Relaxed structures: amorphous Cu50Zr50

A learned potential made each cell by melting and quenching, and DFT then relaxed it at 0 K.

A cell of the glass, with its volume free (Cu50Zr50), relaxed in r2SCAN:
100
Lattice="12.014 0 0 0 12.014 0 0 0 12.014" pbc="T T T"
Zr 2.048 5.122 0.272
Zr 0.158 11.305 0.318
Zr 3.234 0.101 0.448
Cu 10.274 1.345 0.417
Cu 11.622 6.086 0.356
Zr 7.978 3.09 0.61
Cu 3.914 3.166 0.734
Cu 3.755 7.306 0.709
Cu 5.742 1.547 0.898
Zr 8.796 5.857 0.867
Zr 10.778 8.511 0.945
Zr 1.273 2.207 1.097
Zr 5.779 8.999 1.508
Cu 6.409 6.539 1.784
Zr 7.618 11.568 1.962
Zr 10.925 3.832 2.172
Zr 2.956 9.556 2.299
Cu 4.98 11.574 2.256
Cu 5.803 4.166 2.357
Cu 11.362 0.9 2.533
Cu 10.124 10.819 2.497
Cu 0.36 9.934 2.616
Cu 9.155 1.654 2.7
Zr 1.034 7.09 2.807
Cu 1.661 0.094 2.938
Cu 1.655 4.335 2.939
Cu 10.404 6.483 2.92
Zr 8.428 8.445 2.885
Cu 6.77 2.125 3.035
Zr 3.791 5.752 3.086
Zr 3.913 2.048 3.229
Zr 8.269 4.361 3.636
Cu 0.821 2.317 3.891
Cu 5.866 0.376 4.318
Cu 3.543 11.371 4.283
Zr 6.364 6.703 4.449
Cu 3.653 8.144 4.442
Zr 5.902 9.769 4.365
Cu 8.713 10.683 4.532
Cu 10.426 2.545 4.568
Cu 1.546 9.619 4.65
Zr 10.974 8.702 4.759
Zr 11.622 5.109 4.95
Zr 11.548 11.884 4.975
Cu 9.169 6.482 5.069
Zr 8.129 1.27 5.216
Zr 5.805 3.644 5.384
Cu 2.096 0.993 5.516
Zr 2.583 3.742 5.557
Cu 8.032 8.524 5.779
Cu 4.114 5.945 5.906
Zr 1.562 7.156 6.091
Cu 0.096 2.441 6.263
Zr 4.702 0.975 6.523
Cu 6.878 10.831 6.544
Zr 2.826 10.58 6.744
Zr 9.315 3.823 6.769
Cu 7.47 5.9 6.847
Zr 5.066 8.229 6.842
Cu 10.082 1.183 7.043
Zr 9.472 10.478 7.198
Cu 0.36 4.639 7.442
Zr 10.305 7.191 7.413
Zr 0.244 9.565 7.441
Cu 0.249 0.236 7.734
Cu 6.926 3.45 7.819
Cu 4.421 3.196 7.872
Cu 2.661 5.317 8.005
Zr 2.005 2.172 8.199
Zr 7.313 0.878 8.314
Zr 7.652 8.248 8.45
Zr 5.305 5.619 8.482
Cu 11.317 2.65 8.633
Zr 2.769 8.317 8.707
Zr 5.211 10.495 8.672
Cu 10.405 4.898 8.933
Cu 4.22 0.81 9.192
Cu 8.832 2.784 9.41
Zr 0.499 6.48 9.471
Zr 10.307 0.326 9.697
Cu 8.14 10.629 9.767
Zr 2.013 11.181 9.759
Zr 7.909 5.315 9.887
Cu 1.066 3.908 9.995
Cu 3.511 4.141 10.02
Zr 10.859 9.347 10.016
Zr 5.769 2.595 10.302
Cu 3.279 6.466 10.413
Cu 10.023 6.829 10.527
Zr 5.615 7.882 10.482
Cu 0.509 1.448 10.554
Cu 2.835 2.074 10.825
Cu 8.087 0.931 11.126
Zr 10.752 3.683 11.234
Cu 3.766 9.64 11.349
Zr 6.006 11.349 11.355
Zr 1.474 8.45 11.697
Zr 5.476 5.139 11.809
Zr 8.094 8.666 11.763
Cu 9.444 10.98 12

A cell of the glass, with its volume free (Cu50Zr50), relaxed in r2SCAN:
100
Lattice="12.0187 0 0 0 12.0187 0 0 0 12.0187" pbc="T T T"
Cu 8.43 5.225 0.202
Zr 11.379 8.472 0.242
Cu 3.556 11.594 0.338
Zr 5.592 4.865 0.551
Cu 2.569 9.334 0.82
Cu 10.257 11.05 0.761
Cu 1.502 0.768 0.899
Zr 7.279 7.569 0.923
Zr 7.572 2.651 1.032
Zr 4.385 2.066 1.121
Zr 0.9 3.373 1.097
Cu 4.166 7.25 1.064
Cu 0.48 10.454 1.723
Cu 9.661 6.654 1.785
Zr 7.652 10.611 1.781
Cu 9.111 0.831 2.019
Zr 10.198 3.795 1.982
Zr 0.197 6.058 2.238
Cu 5.223 11.643 2.19
Zr 3.177 5.048 2.516
Cu 7.816 5.2 2.581
Zr 11.549 0.766 2.883
Cu 5.669 6.42 2.935
Zr 10.211 9.04 2.879
Zr 4.86 9.05 2.908
Cu 2.214 2.116 2.997
Zr 2.611 11.442 3.021
Zr 1.938 8.254 3.131
Cu 6.934 1.116 3.235
Zr 5.816 3.727 3.529
Cu 4.487 1.374 3.754
Zr 7.536 8.249 4.06
Zr 8.888 2.616 4.333
Zr 0.062 3.546 4.345
Zr 9.128 11.249 4.521
Cu 11.752 7.404 4.593
Zr 9.613 5.75 4.652
Cu 1.656 5.782 4.724
Zr 0.148 10.37 4.791
Zr 5.973 11.353 4.941
Cu 7.012 5.569 4.959
Cu 1.458 0.948 5.135
Zr 3.055 3.258 5.18
Zr 4.182 6.716 5.264
Zr 3.033 9.915 5.577
Cu 5.888 2.096 5.68
Cu 5.493 8.854 5.834
Cu 3.814 0.64 5.957
Zr 9.773 8.501 6.124
Cu 8.022 0.988 6.247
Zr 10.99 1.019 6.269
Cu 5.252 4.496 6.29
Cu 11.805 5.556 6.367
Cu 10.233 3.654 6.544
Zr 1.281 7.688 6.726
Cu 7.37 9.858 6.809
Cu 2.615 5.262 7.056
Zr 7.622 3.734 7.226
Zr 7.183 7.071 7.217
Cu 4.894 10.906 7.336
Zr 0.885 3.175 7.536
Cu 9.194 11.147 7.456
Zr 11.732 10.242 7.56
Zr 1.962 0.237 7.872
Cu 6.317 0.832 7.871
Zr 4.21 2.556 7.94
Zr 9.816 6.028 8.179
Cu 4.776 5.732 8.279
Cu 2.337 9.67 8.391
Zr 4.777 8.532 8.486
Cu 9.076 8.816 8.732
Zr 8.971 1.465 8.813
Cu 0.433 5.598 8.861
Cu 2.622 6.95 8.947
Cu 10.558 3.581 9.003
Cu 11.86 1.157 9.15
Cu 2.556 4.555 9.4
Zr 11.963 8.218 9.528
Zr 7.13 10.763 9.478
Zr 4.236 11.602 9.755
Zr 7.132 5.319 9.875
Zr 10.345 10.968 10.018
Cu 4.741 4.138 10.126
Cu 7.009 8.046 10.063
Zr 6.268 2.064 10.346
Cu 0.526 3.489 10.305
Zr 2.562 1.891 10.483
Cu 2.886 8.804 10.514
Cu 4.684 6.767 10.639
Cu 8.805 3.326 10.73
Cu 9.273 7.309 10.692
Zr 1.213 10.932 10.922
Zr 11.015 5.359 11.325
Cu 8.407 0.33 11.528
Cu 8.521 9.566 11.509
Zr 10.884 1.613 11.634
Zr 1.901 6.636 11.709
Zr 5.202 9.457 11.73
Cu 3.08 4.23 11.806
Cu 6.003 0.061 11.976

A cell of the glass, with its volume free (Cu50Zr50), relaxed in r2SCAN:
100
Lattice="12.027 0 0 0 12.027 0 0 0 12.027" pbc="T T T"
Cu 7.769 11.662 0.201
Zr 2.927 1.74 0.305
Cu 3.555 11.25 0.483
Cu 5.633 3.401 0.649
Zr 8.312 4.965 0.609
Cu 7.608 7.629 0.761
Cu 9.904 0.765 0.926
Cu 7.795 2.202 0.851
Zr 3.352 4.914 1.182
Cu 0.072 8.144 1.196
Zr 9.911 10.12 1.278
Zr 5.646 0.75 1.386
Zr 1.215 10.621 1.821
Cu 7.095 9.921 1.866
Zr 11.691 5.274 1.986
Cu 6.135 5.475 2.004
Cu 4.595 7.362 1.952
Zr 0.766 2.23 2.152
Cu 9.704 7.494 2.236
Zr 4.422 9.938 2.508
Zr 9.745 2.668 2.611
Cu 3.073 0.378 2.735
Cu 3.902 2.736 2.725
Zr 2.095 7.368 3.049
Zr 7.91 0.081 3.406
Zr 6.432 3.149 3.424
Cu 1.998 4.397 3.374
Zr 6.933 7.605 3.405
Zr 11.095 0.013 3.633
Zr 9.043 5.355 3.601
Zr 11.428 8.966 3.726
Cu 8.802 9.616 3.801
Zr 4.497 5.521 4.34
Cu 4.462 8.246 4.474
Zr 4.984 0.273 4.641
Cu 1.586 0.971 4.575
Cu 6.385 9.891 4.604
Zr 11.769 3.447 4.664
Zr 2.203 10.304 4.681
Cu 8.537 3.189 5.091
Zr 11.672 6.433 5.129
Cu 7.15 5.551 5.305
Zr 3.388 2.826 5.353
Cu 1.882 5.149 5.608
Cu 7.213 1.314 5.737
Cu 9.827 10.671 5.924
Zr 8.877 7.859 5.97
Cu 0.232 11.449 5.995
Zr 9.927 1.361 6.293
Cu 9.546 4.937 6.269
Zr 2.684 7.582 6.311
Cu 4.435 9.931 6.401
Zr 5.94 7.473 6.747
Cu 0.575 1.724 6.818
Zr 6.213 3.581 6.788
Zr 11.654 8.927 6.772
Zr 7.251 10.847 6.909
Cu 3.876 5.267 7.045
Zr 2.844 0.24 7.176
Cu 5.24 1.091 7.224
Cu 2.083 3.709 7.509
Cu 2.072 9.863 7.576
Zr 11.517 3.915 7.746
Cu 7.768 5.528 7.794
Cu 1.047 6.167 7.783
Cu 8.839 3.204 8.064
Cu 7.314 1.342 8.281
Zr 10.392 6.552 8.289
Cu 9.355 11.901 8.382
Cu 4.237 3.08 8.478
Cu 5 10.917 8.613
Zr 0.012 11.446 8.643
Cu 5.35 5.717 8.824
Cu 6.631 9.096 8.865
Zr 9.537 9.25 8.932
Cu 10.915 1.771 9.089
Zr 3.928 8.391 9.097
Zr 1.7 2.063 9.513
Zr 0.742 8.235 9.544
Zr 2.725 5.493 9.782
Cu 7.407 11.239 9.774
Cu 9.355 4.674 9.932
Cu 0.032 5.286 10.018
Zr 7.642 6.955 10
Zr 6.687 3.828 10.104
Zr 5.207 1.019 10.179
Zr 2.576 11.115 10.185
Zr 8.729 1.523 10.497
Cu 4.069 3.612 10.848
Cu 9.904 11.18 10.783
Cu 8.271 9.372 11.268
Cu 11.963 9.855 11.391
Zr 5.265 6.544 11.515
Zr 10.334 7.07 11.515
Zr 5.614 9.829 11.455
Zr 0.154 0.458 11.608
Cu 1.421 3.821 11.632
Zr 10.894 3.431 11.65
Cu 1.095 6.276 11.973
Zr 2.704 8.348 11.988

A cell of the glass, with its volume free (Cu50Zr50), relaxed in r2SCAN:
100
Lattice="12.0283 0 0 0 12.0283 0 0 0 12.0283" pbc="T T T"
Cu 3.676 9.497 0.012
Cu 1.92 5.429 0.317
Cu 8.961 5.763 0.364
Cu 2.596 3.012 0.515
Cu 4.617 4.394 0.626
Cu 6.047 8.975 0.605
Cu 11.126 4.816 0.755
Cu 7.074 1.818 1.024
Cu 7.575 11.004 1.035
Cu 0.359 11.657 1.068
Zr 9.495 0.64 1.234
Zr 0.144 2.448 1.234
Zr 5.09 11.664 1.237
Cu 2.003 7.701 1.313
Zr 8.803 8.445 1.256
Zr 9.221 3.568 2.225
Cu 2.2 0.967 2.281
Zr 2.464 10.34 2.331
Zr 4.426 2.395 2.441
Cu 6.607 3.853 2.362
Zr 6.76 6.484 2.364
Cu 4.329 8.251 2.406
Cu 9.993 6.407 2.574
Zr 11.621 8.959 2.57
Zr 3.788 5.544 2.835
Zr 0.52 5.621 2.81
Cu 9.232 10.623 3.047
Cu 1.966 3.259 3.25
Zr 6.424 9.667 3.293
Zr 11.701 0.025 3.516
Zr 6.844 0.895 3.568
Cu 9.542 1.429 3.849
Cu 4.135 0.133 3.924
Zr 2.105 7.806 4.1
Zr 8.679 8.062 4.478
Zr 11.631 3.16 4.568
Cu 3.981 9.704 4.574
Cu 1.762 0.996 4.725
Zr 8.89 5.053 4.715
Zr 5.696 4.249 4.811
Cu 1.306 10.256 4.85
Cu 3.605 2.463 5.13
Zr 5.444 7.276 5.142
Cu 10.866 9.793 5.087
Zr 11.384 7.143 5.33
Cu 7.886 2.574 5.391
Zr 2.356 4.988 5.453
Cu 5.75 11.193 5.511
Zr 8.725 11.469 5.637
Cu 7.118 9.299 6.111
Cu 10.109 1.872 6.207
Cu 2.708 8.734 6.506
Zr 3.129 11.486 6.522
Zr 11.732 11.912 6.55
Zr 5.615 1.685 6.656
Cu 9.186 6.478 6.978
Cu 9.084 3.829 7.143
Zr 11.529 4.845 7.115
Cu 4.906 9.226 7.08
Cu 1.272 7.021 7.248
Zr 1.769 2.314 7.324
Cu 0.56 9.414 7.283
Cu 4.086 3.813 7.389
Zr 6.699 4.901 7.509
Cu 8.13 1.317 7.586
Zr 9.782 9.123 7.696
Zr 4 6.718 7.943
Zr 6.581 10.982 8.154
Cu 1.982 4.946 8.253
Zr 7.114 7.702 8.311
Zr 10.963 2.35 8.695
Cu 11.306 6.999 8.731
Zr 3.992 0.76 9.144
Zr 0.942 11.694 9.098
Zr 9.71 11.803 9.076
Cu 5.682 2.926 9.227
Cu 8.111 3.021 9.199
Zr 3.151 9.737 9.296
Zr 9.2 5.47 9.572
Cu 11.843 9.231 9.626
Cu 5.732 5.79 9.834
Zr 1.728 7.319 10.069
Cu 5.302 8.452 10.083
Cu 1.511 2.208 10.221
Zr 3.521 4.068 10.182
Cu 9.595 8.041 10.294
Zr 0.245 4.594 10.382
Zr 7.106 0.893 10.55
Zr 7.764 9.785 10.62
Cu 5.226 10.878 10.713
Cu 11.5 0.9 11.093
Zr 9.686 2.935 11.339
Cu 7.235 7.101 11.282
Cu 4.865 2.039 11.624
Zr 6.887 4.127 11.552
Zr 2.546 0.271 11.745
Zr 10.659 10.332 11.715
Cu 1.241 9.585 11.784
Zr 4.352 6.915 11.989
Zr 11.519 7.269 11.98

A cell of the glass, with its volume free (Cu50Zr50), relaxed in r2SCAN:
100
Lattice="12.0258 0 0 0 12.0258 0 0 0 12.0258" pbc="T T T"
Cu 6.767 0.318 0.141
Zr 4.94 4.328 0.329
Zr 9.614 1.102 0.431
Zr 10.233 4.639 0.406
Cu 7.73 5.771 0.434
Cu 10.278 9.587 0.381
Cu 3.817 7.3 0.672
Zr 5.92 9.711 0.714
Cu 3.218 9.753 0.652
Cu 0.57 0.703 0.889
Cu 8.193 8.229 0.947
Cu 0.57 10.038 0.866
Cu 8.433 10.884 1.118
Zr 1.875 5.32 1.164
Cu 0.263 3.14 1.318
Cu 4.424 11.844 1.286
Cu 5.726 1.897 1.681
Zr 2.914 2.1 1.727
Zr 11.447 7.364 1.693
Cu 1.957 8.241 2.106
Zr 6.005 6.881 2.185
Cu 10.972 11.372 2.159
Zr 7.394 3.872 2.4
Cu 9.925 3.058 2.452
Cu 6.64 11.751 2.608
Zr 1.923 11.176 2.726
Cu 4.191 8.895 2.836
Cu 4.555 3.977 2.991
Zr 8.858 6.352 3.103
Zr 9.284 9.505 3.139
Cu 6.685 9.311 3.266
Zr 8.812 0.85 3.458
Zr 11.994 1.602 3.55
Cu 0.106 9.35 3.487
Cu 2.005 3.788 3.569
Zr 11.56 4.805 3.563
Zr 3.428 6.327 3.689
Cu 0.952 7.083 3.958
Zr 4.551 11.167 4.137
Cu 3 1.582 4.233
Zr 5.993 2.056 4.384
Zr 6.177 5.229 4.993
Zr 10.799 11.094 5.018
Zr 8.827 3.694 5.072
Zr 10.689 7.511 5.219
Cu 8.038 8.217 5.204
Zr 2.438 9.135 5.304
Zr 5.446 8.157 5.42
Zr 7.436 11.014 5.434
Cu 1.399 5.296 5.542
Zr 1.672 0.022 5.839
Cu 1.027 2.818 5.817
Zr 3.6 3.707 5.826
Cu 4.416 1.035 6.139
Cu 8.003 1.448 6.342
Cu 3.394 6.523 6.355
Zr 10.66 1.5 6.606
Cu 0.168 9.536 6.664
Zr 11.127 4.653 6.913
Cu 4.325 10.727 6.862
Zr 8.13 6.081 7.008
Zr 6.269 3.236 7.337
Zr 0.933 7.122 7.369
Zr 9.423 9.211 7.423
Cu 6.193 0.214 7.572
Cu 3.964 8.526 7.794
Cu 8.692 11.685 7.843
Cu 8.96 3.199 8.01
Cu 11.275 11.275 7.968
Zr 6.452 9.399 8.08
Zr 5.156 5.975 8.2
Cu 10.487 6.995 8.22
Zr 2.192 4.336 8.325
Zr 2.029 10.361 8.577
Zr 0.965 1.335 8.677
Zr 3.848 1.341 8.667
Cu 11.353 3.268 9.123
Cu 2.7 7.118 9.135
Cu 7.975 7.44 9.168
Cu 11.63 8.922 9.191
Cu 10.058 0.952 9.378
Cu 9.771 5.144 9.394
Zr 7.222 1.407 9.698
Cu 4.718 3.73 9.716
Zr 7.347 4.668 10.023
Zr 5.157 11.079 10.1
Zr 0.295 5.547 10.271
Cu 3.879 8.85 10.409
Zr 8.328 10.368 10.382
Cu 9.406 2.957 10.485
Zr 11.518 11.183 10.651
Cu 3.273 5.632 10.79
Zr 5.973 7.315 10.927
Zr 9.842 7.45 10.927
Cu 11.697 2.02 11.113
Zr 2.147 3.02 11.052
Zr 1.427 8.251 11.219
Zr 2.512 11.929 11.26
Cu 4.743 1.647 11.362
Cu 7.46 2.827 12.02

A cell of the glass, with its volume free (Cu50Zr50), relaxed in r2SCAN:
100
Lattice="12.0236 0 0 0 12.0236 0 0 0 12.0236" pbc="T T T"
Cu 5.323 11.651 0.228
Zr 9.757 9.701 0.321
Cu 9.406 1.909 0.363
Cu 0.84 5.154 0.45
Zr 3.48 9.357 0.363
Cu 7.715 6.988 0.493
Zr 0.399 7.865 0.502
Zr 5.519 2.292 0.576
Zr 0.056 2.396 0.715
Zr 1.124 11.25 1.115
Zr 6.78 9.431 1.216
Zr 3.097 3.894 1.282
Zr 8.208 3.845 1.647
Cu 10.79 5.199 1.645
Zr 7.659 0.391 1.774
Cu 2.302 6.537 2.057
Zr 4.981 6.742 2.121
Zr 9.536 7.497 2.364
Zr 4.015 0.068 2.465
Cu 11.434 9.502 2.583
Zr 10.724 0.018 2.694
Cu 10.419 2.837 2.735
Cu 5.609 4.246 2.682
Cu 7.468 5.941 2.952
Zr 1.478 1.615 3.078
Cu 0.038 7.003 3.08
Zr 2.134 9.073 3.143
Cu 4.86 9.617 3.093
Cu 6.286 1.929 3.339
Zr 0.892 4.597 3.418
Cu 6.716 8.134 3.73
Cu 9.859 5.031 3.89
Zr 8.674 10.024 4.004
Cu 6.336 11.45 3.962
Cu 3.567 5.284 4.085
Cu 0.925 11.138 4.161
Zr 3.926 2.634 4.277
Zr 8.758 1.124 4.44
Cu 4.117 7.761 4.427
Zr 7.474 3.791 4.904
Cu 5.911 6.002 4.911
Cu 3.951 11.253 4.902
Cu 1.772 6.817 4.963
Zr 11.371 8.59 5.039
Zr 11.337 2.701 5.272
Zr 8.49 7.019 5.387
Cu 11.566 5.805 5.616
Zr 5.746 9.451 5.905
Zr 2.123 0.712 6.088
Zr 5.938 0.902 6.15
Zr 2.374 9.372 6.121
Zr 11.016 11.655 6.078
Cu 5.047 4.016 6.32
Cu 9.51 4.71 6.414
Zr 2.14 3.943 6.493
Cu 8.112 11.361 6.475
Zr 4.024 6.522 6.711
Cu 8.648 9.107 7.082
Zr 9.035 2.044 7.155
Cu 4.012 2.136 7.41
Cu 11.112 9.141 7.502
Cu 3.981 11.262 7.512
Zr 6.995 5.244 7.741
Zr 1.011 7.247 7.707
Cu 6.646 7.8 7.749
Cu 0.201 1.556 7.79
Cu 6.433 2.693 7.997
Zr 11.635 4.3 7.979
Cu 6.605 10.405 8.336
Zr 9.826 6.81 8.358
Zr 1.069 10.708 8.417
Cu 7.675 0.536 8.655
Cu 9.134 4.079 8.816
Cu 2.645 5.494 8.784
Zr 4.018 8.763 8.764
Cu 2.519 1.161 8.944
Zr 9.865 10.81 9.07
Cu 5.228 6.404 9.416
Zr 5.136 0.536 9.582
Zr 10.5 1.759 9.813
Zr 4.404 3.615 9.812
Cu 11.182 8.434 9.913
Zr 7.732 8.5 10.109
Zr 1.347 3.427 10.173
Cu 0.385 6.226 10.164
Cu 1.718 8.555 10.215
Cu 8.107 5.702 10.328
Cu 2.916 10.969 10.324
Cu 0.731 0.565 10.431
Zr 7.52 2.751 10.501
Cu 5.525 10.022 10.564
Cu 0.211 10.288 10.92
Zr 10.473 4.544 11.084
Zr 7.934 11.578 11.07
Zr 3.056 6.323 11.3
Cu 9.896 7.089 11.491
Cu 5.449 7.747 11.492
Zr 6.001 5.154 11.804
Cu 10.762 12.022 11.794
Zr 2.861 1.209 11.878
